Relaxed crystal structures

ZrTaB2 (Amm2), relaxed in r2SCAN:
{"group": "Amm2", "cell": {"a": 3.173, "b": 3.399, "c": 9.149}, "sites": [["Zr", "2a", 0, 0, 0.15], ["Ta", "2b", 0.5, 0, 0.8633], ["B", "2a", 0, 0, 0.4427], ["B", "2b", 0.5, 0, 0.5491]]}

ZrNbB2 (Amm2), relaxed in PBE:
{"group": "Amm2", "cell": {"a": 3.189, "b": 3.414, "c": 9.168}, "sites": [["Zr", "2a", 0, 0, 0.15], ["Nb", "2b", 0.5, 0, 0.8636], ["B", "2a", 0, 0, 0.4438], ["B", "2b", 0.5, 0, 0.5495]]}

HfZrB2 (R3m), relaxed in r2SCAN:
{"group": "R3m", "cell": {"a": 3.17, "c": 18.679}, "sites": [["Zr", "3a", 0, 0, 0.095], ["Hf", "3a", 0, 0, 0.9113], ["B", "3a", 0, 0, 0.3355], ["B", "3a", 0, 0, 0.6681]]}

ScZrB2 (R3m), relaxed in r2SCAN:
{"group": "R3m", "cell": {"a": 3.173, "c": 19.048}, "sites": [["Zr", "3a", 0, 0, 0.092], ["Sc", "3a", 0, 0, 0.9098], ["B", "3a", 0, 0, 0.3329], ["B", "3a", 0, 0, 0.6673]]}

HfZrB2 (Amm2), relaxed in r2SCAN:
{"group": "Amm2", "cell": {"a": 3.24, "b": 3.533, "c": 9.255}, "sites": [["Zr", "2a", 0, 0, 0.15], ["Hf", "2b", 0.5, 0, 0.8662], ["B", "2a", 0, 0, 0.4513], ["B", "2b", 0.5, 0, 0.5599]]}

ZrTiB2 (Amm2), relaxed in r2SCAN:
{"group": "Amm2", "cell": {"a": 3.147, "b": 3.419, "c": 9.019}, "sites": [["Zr", "2a", 0, 0, 0.15], ["Ti", "2b", 0.5, 0, 0.8663], ["B", "2a", 0, 0, 0.4431], ["B", "2b", 0.5, 0, 0.5487]]}

ZrRhBe2 (Fm-3m), relaxed in r2SCAN:
{"group": "Fm-3m", "cell": {"a": 5.889}, "sites": [["Zr", "4a", 0, 0, 0], ["Rh", "4b", 0.5, 0.5, 0.5], ["Be", "8c", 0.25, 0.25, 0.25]]}

ZrMoB2 (Amm2), relaxed in r2SCAN:
{"group": "Amm2", "cell": {"a": 3.176, "b": 3.282, "c": 8.997}, "sites": [["Zr", "2a", 0, 0, 0.15], ["Mo", "2b", 0.5, 0, 0.8624], ["B", "2a", 0, 0, 0.4397], ["B", "2b", 0.5, 0, 0.5438]]}
